Relaxed structures from a DFT study of an adlayer of (CH3)3CN on Si-terminated hexagonal MoSi2(10-11)

They can include metastable forms and reference structures, such as a clean host or a free molecule. Learned potentials proposed many of the starting structures, and made any amorphous part.

A slab (C16H36Mo30N4Si70), relaxed in rev-vdW-DF2 with the first 45 atoms held:
156
Lattice="13.8718 0 0 -5.2924 12.8226 0 0 0 25" pbc="T T F"
Si 7.802 1.327 6.018
Si 2.546 1.763 6
Si 3.97 3.891 6.018
Si -1.287 4.328 6
Si 0.137 6.456 6.018
Si 8.752 6.892 6
Si -3.696 9.02 6.018
Si 4.919 9.457 6
Si 6.343 11.585 6.018
Si 1.086 12.021 6
Si 11.927 1.24 6.596
Si 8.094 3.804 6.596
Si 4.261 6.369 6.596
Si 0.429 8.933 6.596
Si -3.404 11.498 6.596
Si 5.538 2.025 7.139
Mo 0.258 2.458 7.148
Si 1.705 4.59 7.139
Mo 10.297 5.023 7.148
Si -2.128 7.154 7.139
Mo 6.464 7.587 7.148
Si 7.911 9.719 7.139
Mo 2.631 10.152 7.148
Si 4.079 12.283 7.139
Mo -1.202 12.716 7.148
Mo 9.633 1.958 7.717
Mo 5.8 4.523 7.717
Mo 1.968 7.087 7.717
Mo -1.865 9.652 7.717
Mo 8.174 12.216 7.717
Mo 7.054 0.176 8.287
Si 1.803 0.589 8.296
Mo 3.221 2.74 8.287
Si 11.842 3.153 8.296
Mo -0.612 5.305 8.287
Si 8.009 5.718 8.296
Mo 9.427 7.869 8.287
Si 4.176 8.282 8.296
Mo 5.594 10.434 8.287
Si 0.343 10.847 8.296
Si 11.172 0.112 8.839
Si 7.34 2.676 8.839
Si 3.507 5.241 8.839
Si -0.326 7.805 8.839
Si -4.159 10.37 8.839
Si 4.681 0.878 9.419
Si 13.308 1.327 9.37
Si 0.845 3.444 9.413
Si 9.481 3.883 9.357
Si 10.91 5.998 9.436
Si 5.635 6.447 9.38
Si 7.054 8.559 9.41
Si 1.815 9.012 9.364
Si 3.238 11.128 9.43
Si -2.03 11.578 9.378
Si 8.804 0.796 10.052
Si 4.986 3.353 10.064
Si 1.12 5.9 10.085
Si -2.677 8.484 10.06
Si 7.332 11.014 10.082
Si 2.396 1.554 10.545
Mo 11.012 1.967 10.469
Mo 7.206 4.532 10.498
Mo 3.343 7.093 10.529
Mo -0.467 9.666 10.497
Mo -4.331 12.215 10.529
Si -1.427 4.143 10.583
Si 8.624 6.667 10.559
Si 4.774 9.266 10.56
Si 0.948 11.823 10.556
Mo 2.697 4.029 11.143
Mo 6.511 1.5 11.157
Mo -1.13 6.642 11.241
Mo 8.879 9.143 11.151
Mo 5.083 11.764 11.211
Mo 0.077 2.231 11.609
Mo 10.161 4.723 11.615
Mo 6.264 7.358 11.6
Mo 2.498 9.869 11.629
Mo -1.402 12.499 11.598
Si 12.545 0.18 11.749
Si 4.956 5.198 11.805
Si 1.059 7.854 11.785
Si -2.724 10.338 11.823
Si 8.735 2.665 11.854
Si 4.155 2.114 12.209
Si 0.35 4.669 12.284
Si 10.285 7.179 12.309
Si 6.538 9.793 12.268
Si 2.652 12.352 12.271
Si 2.522 5.955 12.72
Si 8.738 11.089 12.722
Si 10.24 1.032 12.834
Si 11.747 2.902 12.813
Si 6.467 3.577 12.84
Si 1.616 0.457 12.854
Si 7.679 5.679 12.906
Si 4.036 8.062 12.877
Si -1.189 8.792 12.885
Si 0.048 10.872 12.889
N 9.44 5.923 13.412
N 1.797 11.155 13.404
N 3.318 6.795 13.991
N -4.415 12.031 13.963
H -2.041 5.175 14.564
H 4.108 10.334 14.592
H -2.217 6.931 14.808
H 4.063 12.1 14.798
H 9.74 3.638 14.915
C 9.77 5.817 14.893
C 2.101 11.138 14.89
H 3.812 4.308 14.987
H 5.326 5.245 15.037
H 1.806 8.992 14.97
H 7.202 0.488 15.055
C 11.276 5.945 15.121
C 3.611 11.154 15.132
H 9.386 7.945 15.183
H 0.386 12.426 15.326
H 8.195 4.383 15.4
C 3.538 6.435 15.412
H -3.057 10.219 15.441
C -4.389 11.947 15.434
C 9.289 4.479 15.461
C 4.337 5.127 15.504
H 7.958 6.912 15.457
H 0.386 9.925 15.498
C 1.486 9.889 15.52
H 8.256 10.141 15.472
H -2.217 11.783 15.511
C 1.474 12.402 15.501
H 1.623 5.409 15.589
C 9.05 6.98 15.595
H 5.297 7.701 15.599
H 7.327 11.664 15.587
H -0.044 1.073 15.678
H 1.737 1.127 15.674
C -3.1 11.232 15.871
C 8.254 11.158 15.901
C 0.863 0.545 16.01
H 1.552 7.135 16.024
C 2.17 6.229 16.084
C 4.329 7.549 16.104
H 3.779 8.498 16.094
H -2.38 5.828 16.195
H 3.812 11.051 16.21
H 9.582 4.407 16.52
H 4.479 4.838 16.558
H 1.803 9.801 16.57
H 1.651 12.427 16.587
H 9.263 6.967 16.674
H 8.248 11.062 16.997
H -3.047 11.156 16.968
H 0.877 0.515 17.11
H 2.299 5.959 17.143
H 4.528 7.277 17.151

A slab (C16H36Mo30N4Si70), relaxed in rev-vdW-DF2 with the first 45 atoms held:
156
Lattice="13.8718 0 0 -5.2924 12.8226 0 0 0 25" pbc="T T F"
Si 7.802 1.327 6.018
Si 2.546 1.763 6
Si 3.97 3.891 6.018
Si -1.287 4.328 6
Si 0.137 6.456 6.018
Si 8.752 6.892 6
Si -3.696 9.02 6.018
Si 4.919 9.457 6
Si 6.343 11.585 6.018
Si 1.086 12.021 6
Si 11.927 1.24 6.596
Si 8.094 3.804 6.596
Si 4.261 6.369 6.596
Si 0.429 8.933 6.596
Si -3.404 11.498 6.596
Si 5.538 2.025 7.139
Mo 0.258 2.458 7.148
Si 1.705 4.59 7.139
Mo 10.297 5.023 7.148
Si -2.128 7.154 7.139
Mo 6.464 7.587 7.148
Si 7.911 9.719 7.139
Mo 2.631 10.152 7.148
Si 4.079 12.283 7.139
Mo -1.202 12.716 7.148
Mo 9.633 1.958 7.717
Mo 5.8 4.523 7.717
Mo 1.968 7.087 7.717
Mo -1.865 9.652 7.717
Mo 8.174 12.216 7.717
Mo 7.054 0.176 8.287
Si 1.803 0.589 8.296
Mo 3.221 2.74 8.287
Si 11.842 3.153 8.296
Mo -0.612 5.305 8.287
Si 8.009 5.718 8.296
Mo 9.427 7.869 8.287
Si 4.176 8.282 8.296
Mo 5.594 10.434 8.287
Si 0.343 10.847 8.296
Si 11.172 0.112 8.839
Si 7.34 2.676 8.839
Si 3.507 5.241 8.839
Si -0.326 7.805 8.839
Si -4.159 10.37 8.839
Si 4.681 0.878 9.419
Si 13.308 1.327 9.37
Si 0.845 3.444 9.413
Si 9.481 3.883 9.356
Si 10.91 5.998 9.436
Si 5.635 6.447 9.38
Si 7.054 8.559 9.411
Si 1.815 9.012 9.364
Si 3.238 11.128 9.43
Si -2.03 11.578 9.378
Si 8.804 0.796 10.052
Si 4.986 3.353 10.063
Si 1.12 5.9 10.085
Si -2.677 8.484 10.06
Si 7.333 11.014 10.082
Si 2.396 1.554 10.545
Mo 11.012 1.966 10.469
Mo 7.206 4.532 10.498
Mo 3.343 7.093 10.529
Mo -0.467 9.666 10.497
Mo -4.331 12.215 10.53
Si -1.427 4.142 10.583
Si 8.625 6.666 10.559
Si 4.774 9.265 10.56
Si 0.948 11.823 10.556
Mo 2.697 4.029 11.142
Mo 6.51 1.5 11.157
Mo -1.13 6.642 11.241
Mo 8.879 9.143 11.151
Mo 5.083 11.764 11.211
Mo 0.077 2.231 11.609
Mo 10.161 4.722 11.614
Mo 6.264 7.357 11.601
Mo 2.498 9.869 11.629
Mo -1.402 12.499 11.598
Si 12.545 0.18 11.749
Si 4.956 5.198 11.805
Si 1.059 7.854 11.785
Si -2.724 10.338 11.824
Si 8.735 2.665 11.853
Si 4.155 2.114 12.209
Si 0.35 4.669 12.283
Si 10.286 7.178 12.309
Si 6.538 9.793 12.268
Si 2.653 12.352 12.27
Si 2.522 5.954 12.719
Si 8.739 11.089 12.722
Si 10.239 1.032 12.834
Si 11.747 2.901 12.812
Si 6.467 3.577 12.84
Si 1.617 0.458 12.854
Si 7.68 5.678 12.907
Si 4.035 8.062 12.878
Si -1.189 8.792 12.885
Si 0.049 10.872 12.889
N 9.442 5.92 13.412
N 1.797 11.156 13.404
N 3.316 6.794 13.991
N -4.413 12.03 13.963
H -2.036 5.168 14.557
H 4.105 10.327 14.594
H -2.212 6.923 14.806
H 4.068 12.094 14.796
H 9.743 3.63 14.907
C 9.776 5.809 14.891
C 2.102 11.141 14.89
H 3.805 4.307 14.987
H 5.32 5.242 15.041
H 1.798 8.996 14.975
H 7.213 0.492 15.05
C 11.282 5.936 15.117
C 3.611 11.151 15.132
H 9.399 7.936 15.19
H 0.392 12.438 15.321
H 8.2 4.375 15.399
C 3.531 6.434 15.413
H -2.944 10.312 15.446
C -4.385 11.95 15.434
C 9.294 4.471 15.457
C 4.33 5.125 15.506
H 7.967 6.907 15.46
H 0.381 9.937 15.5
C 1.481 9.896 15.523
H 8.376 10.072 15.467
H -2.208 11.928 15.514
C 1.48 12.409 15.498
H 1.615 5.41 15.584
C 9.059 6.971 15.598
H 5.29 7.7 15.604
H 7.353 11.532 15.59
H -0.166 1.011 15.672
H 1.608 1.182 15.673
C 8.311 11.084 15.9
C -3.053 11.321 15.874
C 0.773 0.544 16.008
H 1.545 7.136 16.02
C 2.161 6.229 16.08
C 4.321 7.547 16.107
H 3.772 8.496 16.096
H -2.373 5.817 16.19
H 3.812 11.049 16.21
H 9.59 4.395 16.514
H 4.468 4.835 16.56
H 1.797 9.809 16.574
H 1.656 12.436 16.584
H 9.272 6.952 16.678
H 8.315 10.984 16.996
H -2.997 11.252 16.971
H 0.785 0.516 17.108
H 2.287 5.958 17.14
H 4.518 7.274 17.155

A slab (C16H36Mo30N4Si70), relaxed in rev-vdW-DF2 with the first 45 atoms held:
156
Lattice="13.8718 0 0 -5.2924 12.8226 0 0 0 25" pbc="T T F"
Si 7.802 1.327 6.018
Si 2.546 1.763 6
Si 3.97 3.891 6.018
Si -1.287 4.328 6
Si 0.137 6.456 6.018
Si 8.752 6.892 6
Si -3.696 9.02 6.018
Si 4.919 9.457 6
Si 6.343 11.585 6.018
Si 1.086 12.021 6
Si 11.927 1.24 6.596
Si 8.094 3.804 6.596
Si 4.261 6.369 6.596
Si 0.429 8.933 6.596
Si -3.404 11.498 6.596
Si 5.538 2.025 7.139
Mo 0.258 2.458 7.148
Si 1.705 4.59 7.139
Mo 10.297 5.023 7.148
Si -2.128 7.154 7.139
Mo 6.464 7.587 7.148
Si 7.911 9.719 7.139
Mo 2.631 10.152 7.148
Si 4.079 12.283 7.139
Mo -1.202 12.716 7.148
Mo 9.633 1.958 7.717
Mo 5.8 4.523 7.717
Mo 1.968 7.087 7.717
Mo -1.865 9.652 7.717
Mo 8.174 12.216 7.717
Mo 7.054 0.176 8.287
Si 1.803 0.589 8.296
Mo 3.221 2.74 8.287
Si 11.842 3.153 8.296
Mo -0.612 5.305 8.287
Si 8.009 5.718 8.296
Mo 9.427 7.869 8.287
Si 4.176 8.282 8.296
Mo 5.594 10.434 8.287
Si 0.343 10.847 8.296
Si 11.172 0.112 8.839
Si 7.34 2.676 8.839
Si 3.507 5.241 8.839
Si -0.326 7.805 8.839
Si -4.159 10.37 8.839
Si 4.681 0.878 9.419
Si 13.308 1.327 9.37
Si 0.845 3.444 9.413
Si 9.481 3.883 9.357
Si 10.91 5.998 9.436
Si 5.635 6.447 9.38
Si 7.054 8.559 9.41
Si 1.814 9.012 9.364
Si 3.238 11.129 9.43
Si -2.03 11.578 9.377
Si 8.804 0.796 10.052
Si 4.986 3.352 10.063
Si 1.119 5.9 10.085
Si -2.677 8.484 10.06
Si 7.332 11.014 10.082
Si 2.396 1.554 10.545
Mo 11.012 1.966 10.469
Mo 7.206 4.532 10.498
Mo 3.343 7.093 10.529
Mo -0.467 9.666 10.496
Mo -4.331 12.215 10.53
Si -1.427 4.142 10.583
Si 8.624 6.666 10.559
Si 4.774 9.265 10.56
Si 0.948 11.823 10.556
Mo 2.697 4.029 11.142
Mo 6.51 1.5 11.157
Mo -1.13 6.642 11.241
Mo 8.879 9.142 11.151
Mo 5.083 11.764 11.211
Mo 0.077 2.231 11.609
Mo 10.161 4.723 11.615
Mo 6.263 7.357 11.6
Mo 2.498 9.869 11.629
Mo -1.402 12.499 11.598
Si 12.545 0.179 11.749
Si 4.956 5.198 11.805
Si 1.059 7.854 11.785
Si -2.724 10.338 11.823
Si 8.735 2.665 11.854
Si 4.155 2.114 12.209
Si 0.35 4.669 12.284
Si 10.284 7.178 12.31
Si 6.538 9.793 12.267
Si 2.653 12.352 12.271
Si 2.521 5.954 12.72
Si 8.737 11.088 12.722
Si 10.24 1.033 12.834
Si 11.748 2.902 12.813
Si 6.466 3.577 12.84
Si 1.616 0.456 12.855
Si 7.677 5.678 12.905
Si 4.036 8.062 12.878
Si -1.189 8.792 12.884
Si 0.048 10.872 12.889
N 9.438 5.922 13.412
N 1.798 11.155 13.404
N 3.318 6.793 13.991
N -4.414 12.03 13.964
H -2.035 5.212 14.562
H 4.11 10.334 14.592
H -2.243 6.963 14.824
H 4.064 12.1 14.798
H 9.774 3.636 14.912
C 9.765 5.816 14.893
C 2.102 11.138 14.89
H 3.8 4.305 14.988
H 5.319 5.234 15.037
H 1.809 8.991 14.968
H 7.202 0.487 15.056
C 11.268 5.967 15.126
C 3.611 11.154 15.132
H 9.336 7.936 15.185
H 0.386 12.425 15.326
H 8.211 4.352 15.385
C 3.536 6.433 15.412
H -3.149 10.133 15.419
C -4.381 11.934 15.433
C 9.303 4.469 15.456
C 4.33 5.122 15.504
H 7.933 6.872 15.466
H 0.388 9.923 15.497
C 1.488 9.887 15.519
H 8.165 10.198 15.473
H -2.222 11.647 15.493
C 1.474 12.4 15.501
H 1.617 5.415 15.589
C 9.024 6.963 15.599
H 5.3 7.691 15.599
H 7.323 11.77 15.597
H 0.077 1.108 15.7
H 1.859 1.062 15.679
C -3.132 11.144 15.856
C 8.222 11.212 15.905
C 0.956 0.528 16.019
H 1.553 7.141 16.024
C 2.167 6.233 16.084
C 4.331 7.544 16.104
H 3.786 8.495 16.093
H -2.388 5.843 16.199
H 3.813 11.05 16.209
H 9.588 4.4 16.517
H 4.47 4.832 16.558
H 1.805 9.799 16.57
H 1.652 12.426 16.587
H 9.241 6.955 16.677
H -3.076 11.055 16.952
H 8.217 11.112 17.001
H 0.978 0.488 17.119
H 2.295 5.962 17.143
H 4.529 7.271 17.151

A slab (C16H36Mo30N4Si70), relaxed in rev-vdW-DF2 with the first 45 atoms held:
156
Lattice="13.8718 0 0 -5.2924 12.8226 0 0 0 25" pbc="T T F"
Si 7.802 1.327 6.018
Si 2.546 1.763 6
Si 3.97 3.891 6.018
Si -1.287 4.328 6
Si 0.137 6.456 6.018
Si 8.752 6.892 6
Si -3.696 9.02 6.018
Si 4.919 9.457 6
Si 6.343 11.585 6.018
Si 1.086 12.021 6
Si 11.927 1.24 6.596
Si 8.094 3.804 6.596
Si 4.261 6.369 6.596
Si 0.429 8.933 6.596
Si -3.404 11.498 6.596
Si 5.538 2.025 7.139
Mo 0.258 2.458 7.148
Si 1.705 4.59 7.139
Mo 10.297 5.023 7.148
Si -2.128 7.154 7.139
Mo 6.464 7.587 7.148
Si 7.911 9.719 7.139
Mo 2.631 10.152 7.148
Si 4.079 12.283 7.139
Mo -1.202 12.716 7.148
Mo 9.633 1.958 7.717
Mo 5.8 4.523 7.717
Mo 1.968 7.087 7.717
Mo -1.865 9.652 7.717
Mo 8.174 12.216 7.717
Mo 7.054 0.176 8.287
Si 1.803 0.589 8.296
Mo 3.221 2.74 8.287
Si 11.842 3.153 8.296
Mo -0.612 5.305 8.287
Si 8.009 5.718 8.296
Mo 9.427 7.869 8.287
Si 4.176 8.282 8.296
Mo 5.594 10.434 8.287
Si 0.343 10.847 8.296
Si 11.172 0.112 8.839
Si 7.34 2.676 8.839
Si 3.507 5.241 8.839
Si -0.326 7.805 8.839
Si -4.159 10.37 8.839
Si 4.681 0.88 9.42
Si 13.307 1.327 9.37
Si 0.844 3.444 9.413
Si 9.481 3.882 9.358
Si 10.911 5.997 9.435
Si 5.635 6.447 9.379
Si 7.053 8.559 9.41
Si 1.815 9.012 9.367
Si 3.238 11.128 9.431
Si -2.03 11.578 9.377
Si 8.804 0.798 10.053
Si 4.986 3.355 10.064
Si 1.12 5.901 10.085
Si -2.677 8.485 10.058
Si 7.332 11.014 10.083
Si 2.395 1.554 10.544
Mo 11.011 1.964 10.471
Mo 7.205 4.53 10.501
Mo 3.343 7.094 10.526
Mo -0.466 9.665 10.497
Mo -4.331 12.215 10.529
Si -1.427 4.142 10.583
Si 8.626 6.667 10.557
Si 4.774 9.266 10.561
Si 0.945 11.825 10.555
Mo 2.698 4.03 11.137
Mo 8.88 9.144 11.15
Mo 6.51 1.503 11.156
Mo -1.128 6.642 11.239
Mo 5.083 11.763 11.214
Mo 0.077 2.231 11.609
Mo 10.162 4.722 11.614
Mo 6.266 7.359 11.597
Mo 2.496 9.866 11.633
Mo -1.404 12.5 11.597
Si 12.545 0.179 11.75
Si 4.958 5.199 11.811
Si 1.059 7.852 11.791
Si -2.724 10.337 11.823
Si 8.733 2.666 11.857
Si 4.155 2.115 12.205
Si 0.351 4.668 12.282
Si 10.294 7.182 12.303
Si 6.538 9.793 12.269
Si 2.654 12.349 12.262
Si 2.526 5.949 12.715
Si 8.738 11.09 12.723
Si 10.236 1.03 12.842
Si 11.745 2.899 12.813
Si 1.617 0.459 12.853
Si 6.461 3.59 12.857
Si 7.695 5.683 12.897
Si 4.039 8.056 12.871
Si -1.184 8.796 12.888
Si 0.053 10.879 12.886
N 9.454 5.93 13.411
N 1.794 11.174 13.411
N 3.357 6.758 13.982
N -4.413 12.033 13.963
H -2.046 5.106 14.567
H 4.228 11.612 14.669
H -2.156 6.872 14.775
H 3.809 9.894 14.828
H 7.726 0.564 14.92
H 9.68 3.655 14.93
H 4.11 4.299 14.854
C 9.792 5.831 14.89
C 2.087 11.223 14.901
H 6.018 0.096 15.124
C 11.303 5.908 15.11
H 5.781 6.193 15.094
H 9.505 7.974 15.166
H 1.263 9.225 15.183
C 3.556 10.906 15.179
H 2.395 4.561 15.281
H 8.169 4.46 15.429
C 3.63 6.363 15.384
H 8.029 7.012 15.438
H -3.008 10.264 15.446
C -4.387 11.956 15.434
C 1.761 12.646 15.384
C 9.267 4.517 15.476
C 3.432 4.848 15.525
H 8.303 10.12 15.476
H -2.212 11.853 15.517
C 9.121 7.029 15.581
H 5.253 7.811 15.618
C 1.188 10.224 15.633
H 0.132 10.536 15.599
H 7.337 11.621 15.587
H -0.093 1.058 15.67
H 1.687 1.159 15.667
C 5.074 6.73 15.744
C 8.276 11.137 15.902
C -3.08 11.277 15.875
C 0.828 0.555 16.005
H 1.621 6.908 16.03
H -2.355 5.805 16.185
C 2.665 7.088 16.33
H 2.85 8.169 16.316
H 3.748 10.969 16.262
H 9.571 4.442 16.531
H 1.879 12.713 16.476
H 3.636 4.533 16.56
H 9.329 7.013 16.662
H 1.485 10.16 16.692
H 5.282 6.466 16.793
H 8.272 11.045 16.999
H -3.028 11.203 16.972
H 0.841 0.529 17.105
H 2.8 6.73 17.362

A slab (C20H45Mo30N5Si70), relaxed in rev-vdW-DF2 with the first 45 atoms held:
170
Lattice="13.8718 0 0 -5.2924 12.8226 0 0 0 25" pbc="T T F"
Si 7.802 1.327 6.018
Si 2.546 1.763 6
Si 3.97 3.891 6.018
Si -1.287 4.328 6
Si 0.137 6.456 6.018
Si 8.752 6.892 6
Si -3.696 9.02 6.018
Si 4.919 9.457 6
Si 6.343 11.585 6.018
Si 1.086 12.021 6
Si 11.927 1.24 6.596
Si 8.094 3.804 6.596
Si 4.261 6.369 6.596
Si 0.429 8.933 6.596
Si -3.404 11.498 6.596
Si 5.538 2.025 7.139
Mo 0.258 2.458 7.148
Si 1.705 4.59 7.139
Mo 10.297 5.023 7.148
Si -2.128 7.154 7.139
Mo 6.464 7.587 7.148
Si 7.911 9.719 7.139
Mo 2.631 10.152 7.148
Si 4.079 12.283 7.139
Mo -1.202 12.716 7.148
Mo 9.633 1.958 7.717
Mo 5.8 4.523 7.717
Mo 1.968 7.087 7.717
Mo -1.865 9.652 7.717
Mo 8.174 12.216 7.717
Mo 7.054 0.176 8.287
Si 1.803 0.589 8.296
Mo 3.221 2.74 8.287
Si 11.842 3.153 8.296
Mo -0.612 5.305 8.287
Si 8.009 5.718 8.296
Mo 9.427 7.869 8.287
Si 4.176 8.282 8.296
Mo 5.594 10.434 8.287
Si 0.343 10.847 8.296
Si 11.172 0.112 8.839
Si 7.34 2.676 8.839
Si 3.507 5.241 8.839
Si -0.326 7.805 8.839
Si -4.159 10.37 8.839
Si 4.685 0.881 9.42
Si 13.3 1.32 9.388
Si 0.846 3.432 9.417
Si 9.483 3.885 9.355
Si 10.908 6.001 9.428
Si 5.634 6.451 9.373
Si 7.057 8.565 9.409
Si 1.815 9.008 9.361
Si 3.236 11.121 9.42
Si -2.028 11.582 9.368
Si 8.805 0.777 10.044
Si -2.674 8.491 10.041
Si 4.986 3.352 10.064
Si 1.121 5.89 10.084
Si 7.341 11.024 10.082
Mo 11.009 1.962 10.53
Mo 7.204 4.54 10.49
Si 8.619 6.682 10.547
Mo 3.342 7.089 10.528
Mo -0.463 9.664 10.48
Si 0.951 11.825 10.545
Mo -4.315 12.213 10.54
Si 2.392 1.555 10.551
Si -1.421 4.139 10.562
Si 4.778 9.251 10.555
Mo 2.696 4.024 11.148
Mo 6.526 1.51 11.172
Mo -1.129 6.641 11.22
Mo 8.882 9.162 11.152
Mo 5.068 11.731 11.2
Mo 0.067 2.219 11.626
Mo 10.17 4.745 11.61
Mo 6.264 7.36 11.597
Mo 2.5 9.869 11.62
Mo -1.392 12.499 11.587
Si 12.603 0.106 11.801
Si 8.725 2.718 11.79
Si 4.954 5.201 11.8
Si 1.064 7.846 11.777
Si -2.723 10.342 11.802
Si 4.157 2.11 12.21
Si 0.332 4.658 12.291
Si 10.303 7.216 12.259
Si 6.545 9.799 12.254
Si 2.635 12.347 12.29
Si 2.509 5.95 12.719
Si 10.134 0.898 12.761
Si 6.493 3.611 12.849
Si -1.186 8.764 12.839
Si 0.039 10.843 12.841
Si 8.766 11.1 12.794
Si 1.661 0.45 12.875
Si 11.703 2.965 12.862
Si 7.704 5.716 12.89
Si 4.035 8.05 12.877
N 9.458 6.007 13.389
N 1.77 11.112 13.395
N 10.919 1.794 14.02
N 3.306 6.786 13.994
N -4.236 11.977 14.015
H -2.06 5.27 14.533
H 3.975 10.081 14.656
H 4.042 11.842 14.672
H -2.169 7.026 14.772
H 9.518 3.855 14.931
H 3.872 4.292 14.935
C 9.777 5.997 14.867
H 1.676 8.901 14.929
C 2.038 11.04 14.882
H 12.832 0.172 14.951
H 5.352 5.276 15.033
H 9.561 8.142 15.007
H -2.489 10.073 15.011
H -1.717 11.67 14.962
H 7.175 0.395 15.062
C 11.288 6.058 15.095
C 3.54 10.977 15.123
H 5.987 12.166 15.161
H 8.045 7.258 15.32
C 11.204 1.51 15.443
H -0.803 2.644 15.431
C 3.52 6.396 15.41
C -3.842 11.738 15.427
H 0.358 12.355 15.35
C 11.908 0.161 15.542
C 9.194 4.739 15.498
H 8.093 4.759 15.495
C 4.361 5.114 15.482
H 1.637 5.303 15.535
C 9.136 7.245 15.479
C 1.377 9.801 15.486
H 0.279 9.87 15.463
H 8.868 9.909 15.466
C -2.466 11.063 15.49
C 1.446 12.311 15.511
H 5.216 7.74 15.645
H 2.33 0.889 15.695
H 9.216 0.713 15.839
C 12.133 2.59 16.01
H 11.657 3.577 15.991
H 1.504 7.016 16.006
H 0.606 0.818 16.131
C 2.15 6.129 16.055
C 4.261 7.514 16.149
C 9.021 10.796 16.096
C 1.55 0.262 16.159
H -2.367 5.945 16.169
H 3.664 8.431 16.193
H 3.759 10.973 16.202
C 9.908 1.446 16.268
H 9.393 2.409 16.317
H 8.048 11.263 16.258
H 9.53 4.651 16.542
H 4.496 4.803 16.53
H 1.688 9.693 16.537
H -2.153 10.94 16.539
H 9.334 7.293 16.562
H 1.636 12.329 16.596
H 6.856 12.772 16.595
H 12.387 2.354 17.055
H 2.273 5.839 17.111
H 9.41 10.456 17.068
H 1.831 0.098 17.211
H 4.485 7.199 17.179
H 10.141 1.126 17.297

A slab (C20H45Mo30N5Si70), relaxed in rev-vdW-DF2 with the first 45 atoms held:
170
Lattice="13.8718 0 0 -5.2924 12.8226 0 0 0 25" pbc="T T F"
Si 7.802 1.327 6.018
Si 2.546 1.763 6
Si 3.97 3.891 6.018
Si -1.287 4.328 6
Si 0.137 6.456 6.018
Si 8.752 6.892 6
Si -3.696 9.02 6.018
Si 4.919 9.457 6
Si 6.343 11.585 6.018
Si 1.086 12.021 6
Si 11.927 1.24 6.596
Si 8.094 3.804 6.596
Si 4.261 6.369 6.596
Si 0.429 8.933 6.596
Si -3.404 11.498 6.596
Si 5.538 2.025 7.139
Mo 0.258 2.458 7.148
Si 1.705 4.59 7.139
Mo 10.297 5.023 7.148
Si -2.128 7.154 7.139
Mo 6.464 7.587 7.148
Si 7.911 9.719 7.139
Mo 2.631 10.152 7.148
Si 4.079 12.283 7.139
Mo -1.202 12.716 7.148
Mo 9.633 1.958 7.717
Mo 5.8 4.523 7.717
Mo 1.968 7.087 7.717
Mo -1.865 9.652 7.717
Mo 8.174 12.216 7.717
Mo 7.054 0.176 8.287
Si 1.803 0.589 8.296
Mo 3.221 2.74 8.287
Si 11.842 3.153 8.296
Mo -0.612 5.305 8.287
Si 8.009 5.718 8.296
Mo 9.427 7.869 8.287
Si 4.176 8.282 8.296
Mo 5.594 10.434 8.287
Si 0.343 10.847 8.296
Si 11.172 0.112 8.839
Si 7.34 2.676 8.839
Si 3.507 5.241 8.839
Si -0.326 7.805 8.839
Si -4.159 10.37 8.839
Si 4.685 0.881 9.42
Si 13.3 1.32 9.388
Si 0.846 3.432 9.417
Si 9.483 3.885 9.355
Si 10.908 6.001 9.427
Si 5.634 6.451 9.373
Si 7.057 8.565 9.409
Si 1.815 9.008 9.361
Si 3.236 11.121 9.42
Si -2.028 11.582 9.368
Si 8.804 0.776 10.044
Si -2.674 8.491 10.041
Si 4.986 3.352 10.064
Si 1.121 5.89 10.084
Si 7.341 11.024 10.082
Mo 11.009 1.962 10.53
Mo 7.204 4.54 10.49
Si 8.619 6.682 10.547
Mo 3.342 7.089 10.528
Mo -0.464 9.664 10.48
Si 0.951 11.825 10.545
Mo -4.315 12.213 10.54
Si 2.392 1.555 10.551
Si -1.421 4.139 10.562
Si 4.778 9.251 10.555
Mo 2.696 4.024 11.148
Mo 6.526 1.509 11.172
Mo -1.129 6.641 11.22
Mo 8.882 9.162 11.152
Mo 5.068 11.731 11.201
Mo 0.067 2.219 11.626
Mo 10.171 4.745 11.609
Mo 6.264 7.36 11.597
Mo 2.499 9.868 11.62
Mo -1.392 12.499 11.587
Si 12.603 0.106 11.801
Si 8.725 2.718 11.79
Si 4.955 5.201 11.8
Si 1.064 7.846 11.777
Si -2.723 10.343 11.802
Si 4.157 2.11 12.21
Si 0.332 4.658 12.291
Si 10.304 7.215 12.258
Si 6.545 9.799 12.254
Si 2.634 12.346 12.291
Si 2.509 5.95 12.719
Si 10.133 0.898 12.761
Si 6.494 3.611 12.849
Si -1.187 8.764 12.84
Si 0.038 10.842 12.841
Si 8.765 11.1 12.793
Si 1.661 0.45 12.874
Si 11.702 2.964 12.862
Si 7.706 5.716 12.891
Si 4.035 8.05 12.877
N 9.461 6.006 13.388
N 1.768 11.111 13.395
N 10.917 1.794 14.02
N 3.307 6.786 13.994
N -4.237 11.977 14.014
H -2.061 5.249 14.529
H 3.974 10.083 14.656
H 4.036 11.845 14.674
H -2.153 7.006 14.763
H 12.826 0.167 14.948
H 9.507 3.855 14.934
H 3.879 4.292 14.934
C 9.784 5.995 14.865
H 1.678 8.897 14.927
C 2.035 11.038 14.882
H 5.358 5.28 15.03
H 9.591 8.142 15.005
H -2.482 10.084 15.015
H -1.718 11.685 14.966
H 7.167 0.392 15.064
C 11.296 6.044 15.09
C 3.537 10.978 15.124
H 5.979 12.163 15.157
H 8.065 7.274 15.317
C 11.201 1.507 15.443
H -0.805 2.64 15.434
C 3.523 6.396 15.409
C -3.844 11.742 15.427
H 0.352 12.348 15.351
C 11.902 0.157 15.54
C 9.192 4.743 15.499
H 8.091 4.772 15.499
C 4.367 5.116 15.48
H 1.643 5.299 15.536
C 9.156 7.25 15.477
C 1.376 9.796 15.485
H 0.279 9.863 15.46
H 8.89 9.9 15.475
C -2.465 11.075 15.494
C 1.439 12.307 15.513
H 5.217 7.743 15.642
H 2.318 0.898 15.694
H 9.204 0.725 15.827
C 12.131 2.584 16.014
H 11.655 3.571 15.999
H 1.507 7.012 16.01
H 0.593 0.819 16.128
C 2.155 6.126 16.057
C 4.264 7.515 16.147
C 9.022 10.796 16.095
C 1.54 0.267 16.158
H -2.358 5.932 16.164
H 3.665 8.431 16.193
H 3.755 10.973 16.203
H 8.041 11.253 16.238
C 9.904 1.444 16.266
H 9.399 2.412 16.328
H 9.53 4.654 16.543
H 4.505 4.804 16.528
H 1.687 9.688 16.536
H -2.153 10.954 16.544
H 9.354 7.297 16.559
H 1.629 12.325 16.597
H 6.85 12.764 16.592
H 12.385 2.343 17.058
H 2.281 5.836 17.112
H 9.403 10.473 17.076
H 1.82 0.107 17.21
H 4.491 7.2 17.177
H 10.132 1.109 17.291
